Relaxed structures: Y3Pd8Cu

One point defect at a time was put into Y3Pd8Cu: Pd vacancy (site 2 of 4); C interstitial. The perfect cell has 36 atoms. Its lattice was held, and the atoms relaxed.

Y3Pd8Cu (Cm), relaxed in r2SCAN:
{"group": "Cm", "cell": {"a": 9.246, "b": 5.338, "c": 9.274, "beta": 109.41}, "sites": [["Cu", "2a", 0.1478, 0.5, 0.9369], ["Pd", "2a", 0.0688, 0, 0.7038], ["Pd", "2a", 0.0693, 0.5, 0.2022], ["Pd", "2a", 0.3159, 0, 0.9548], ["Pd", "2a", 0.3162, 0.5, 0.4553], ["Pd", "4b", 0.3171, 0.2478, 0.7057], ["Pd", "4b", 0.3204, 0.2502, 0.2068], ["Y", "2a", 0.022, 0.5, 0.5681], ["Y", "2a", 0.1288, 0, 0.387], ["Y", "2a", 0.4977, 0.5, 0.9916]]}

Y3Pd8Cu (Cm), relaxed in PBEsol:
{"group": "Cm", "cell": {"a": 9.167, "b": 5.293, "c": 9.182, "beta": 109.44}, "sites": [["Cu", "2a", 0.3579, 0, 0.0706], ["Pd", "2a", 0.1799, 0, 0.5438], ["Pd", "2a", 0.1802, 0.5, 0.0442], ["Pd", "2a", 0.4295, 0.5, 0.2926], ["Pd", "2a", 0.4313, 0, 0.7929], ["Pd", "4b", 0.1818, 0.252, 0.2939], ["Pd", "4b", 0.1825, 0.2495, 0.795], ["Y", "2a", 0.0019, 0, 0.0049], ["Y", "2a", 0.3702, 0.5, 0.6115], ["Y", "2a", 0.4788, 0, 0.4368]]}

A neutral Pd vacancy (site 2 of 4) in Y3Pd8Cu (Cm), 36-atom cell, relaxed in r2SCAN:
35
Lattice="0 9.2461 0 8.0073 4.623 0 -2.6691 -1.541 -8.7473" pbc="T T T"
Y 0.004 3.109 -8.658
Y 2.695 7.695 -8.658
Y -2.63 -1.519 -8.631
Cu 2.659 1.535 -8.597
Pd 0.204 0.118 -8.399
Pd 2.726 4.253 -8.317
Pd 5.046 9.481 -8.317
Cu 0.055 6.232 -8.141
Cu 5.425 6.178 -8.141
Pd -1.375 3.88 -6.299
Pd 2.672 6.116 -6.299
Pd -1.339 -0.773 -6.22
Pd -0.038 1.526 -6.106
Pd 1.33 3.856 -6.063
Pd 1.302 8.45 -6.106
Pd 4.004 8.47 -6.063
Pd 4.011 3.843 -5.906
Pd 5.333 10.798 -5.906
Y 2.643 1.526 -4.956
Y -0.011 6.16 -4.962
Y 5.33 6.157 -4.962
Pd -0.151 3.147 -3.926
Pd 2.65 7.541 -3.926
Y 0.054 0.031 -3.378
Y 2.603 4.638 -3.368
Y 5.318 9.181 -3.368
Pd 5.366 4.637 -2.169
Pd 6.699 11.574 -2.169
Pd 4.038 2.331 -2.134
Pd 1.369 2.343 -1.812
Pd 2.713 9.261 -1.812
Pd -0.016 4.649 -1.65
Pd 4.018 6.908 -1.65
Pd 6.706 6.909 -1.642
Pd 1.329 6.976 -1.642

A neutral Pd vacancy (site 2 of 4) in Y3Pd8Cu (Cm), 36-atom cell, relaxed in PBEsol:
35
Lattice="0 9.1672 0 7.939 4.5836 0 -2.6463 -1.5279 -8.6584" pbc="T T T"
Y 0.004 3.04 -8.617
Y 2.635 7.65 -8.617
Y -2.59 -1.495 -8.547
Pd 0.023 0.013 -8.282
Cu 2.674 1.544 -8.285
Pd 2.712 4.275 -8.267
Pd 5.058 9.379 -8.267
Cu 0.062 6.093 -8.023
Cu 5.307 6.174 -8.023
Pd -1.35 3.851 -6.252
Pd 2.66 6.072 -6.252
Pd -0.028 1.515 -6.083
Pd 1.326 3.821 -6.062
Pd 1.298 8.385 -6.083
Pd 3.972 8.405 -6.062
Pd -1.331 -0.768 -6.004
Pd 3.974 3.809 -5.884
Pd 5.286 10.705 -5.884
Y 2.609 1.506 -4.877
Y 0.016 6.097 -4.871
Y 5.288 6.132 -4.871
Pd -0.123 3.127 -3.93
Pd 2.646 7.497 -3.93
Y 0.039 0.023 -3.354
Y 2.617 4.584 -3.353
Y 5.278 9.142 -3.353
Pd 5.323 4.588 -2.099
Pd 6.635 11.483 -2.099
Pd 4.016 2.318 -1.908
Pd 1.355 2.323 -1.831
Pd 2.689 9.179 -1.831
Pd -0.008 4.608 -1.679
Pd 1.33 6.908 -1.681
Pd 3.987 6.856 -1.679
Pd 6.648 6.865 -1.681

A neutral C interstitial in Y3Pd8Cu (Cm), 36-atom cell, relaxed in r2SCAN:
37
Lattice="0 9.2461 0 8.0073 4.623 0 -2.6691 -1.541 -8.7473" pbc="T T T"
Y -0.034 3.07 -8.685
Y 5.329 3.144 -8.69
Y 2.583 7.82 -8.704
Pd -2.417 4.634 -8.428
Pd 0.108 9.098 -8.371
Pd 2.813 4.465 -8.319
Cu 5.058 6.399 -8.32
Cu 2.513 1.71 -8.143
Cu -0.216 6.27 -7.868
Pd 4.126 8.442 -6.353
Pd 2.76 6.112 -6.277
Pd 0.178 1.48 -6.248
Pd -1.18 8.382 -6.163
Pd 5.455 10.723 -6.195
Pd 1.465 3.814 -6.129
Pd 4.102 3.778 -6.096
Pd -1.201 3.854 -6.15
Pd 1.448 8.43 -6.038
Y 5.454 6.129 -5.255
Y 2.76 10.739 -4.921
Y 0.109 6.139 -4.837
Pd 0.134 2.976 -3.97
Pd 3.026 7.561 -3.994
Pd 5.496 12.19 -3.951
Y 2.784 4.659 -3.462
Y 5.38 9.165 -3.475
Y -0.017 0.052 -3.438
C 4.768 6.551 -2.933
Pd 1.154 7.101 -2.059
Pd 2.536 9.405 -2.051
Pd -0.08 4.762 -1.963
Pd 5.21 4.754 -1.965
Pd 3.875 2.434 -1.861
Pd 6.497 7.103 -1.868
Pd 1.179 2.412 -1.561
Pd 6.533 11.681 -1.534
Pd 3.731 7.096 -1.321

A neutral C interstitial in Y3Pd8Cu (Cm), 36-atom cell, relaxed in PBEsol:
37
Lattice="0 9.1672 0 7.939 4.5836 0 -2.6463 -1.5279 -8.6584" pbc="T T T"
Y -2.635 -1.484 -8.621
Y -0.04 3.037 -8.62
Y 2.581 7.758 -8.63
Pd 2.819 4.443 -8.251
Pd -2.418 4.594 -8.339
Pd 0.116 9.031 -8.292
Cu 5.012 6.301 -8.207
Cu 2.51 1.695 -8.018
Cu -0.186 6.201 -7.738
Pd 4.084 8.38 -6.269
Pd 0.174 1.474 -6.19
Pd 2.736 6.068 -6.219
Pd -1.195 3.825 -6.1
Pd 1.446 3.792 -6.108
Pd -1.173 8.318 -6.117
Pd 5.404 10.64 -6.135
Pd 4.064 3.751 -6.046
Pd 1.433 8.36 -5.977
Y 5.416 6.076 -5.182
Y 0.102 6.091 -4.764
Y 2.728 10.657 -4.843
Pd 0.14 2.974 -3.947
Pd 3.009 7.482 -3.943
Pd 5.449 12.108 -3.921
Y -0.02 0.053 -3.404
Y 2.739 4.612 -3.435
Y 5.327 9.114 -3.44
C 4.699 6.5 -2.899
Pd 1.153 7.018 -2.029
Pd 2.51 9.309 -2.015
Pd 3.849 2.397 -1.855
Pd -0.096 4.707 -1.922
Pd 5.143 4.712 -1.945
Pd 6.442 7.026 -1.888
Pd 1.174 2.386 -1.564
Pd 6.483 11.592 -1.532
Pd 3.703 7.04 -1.287
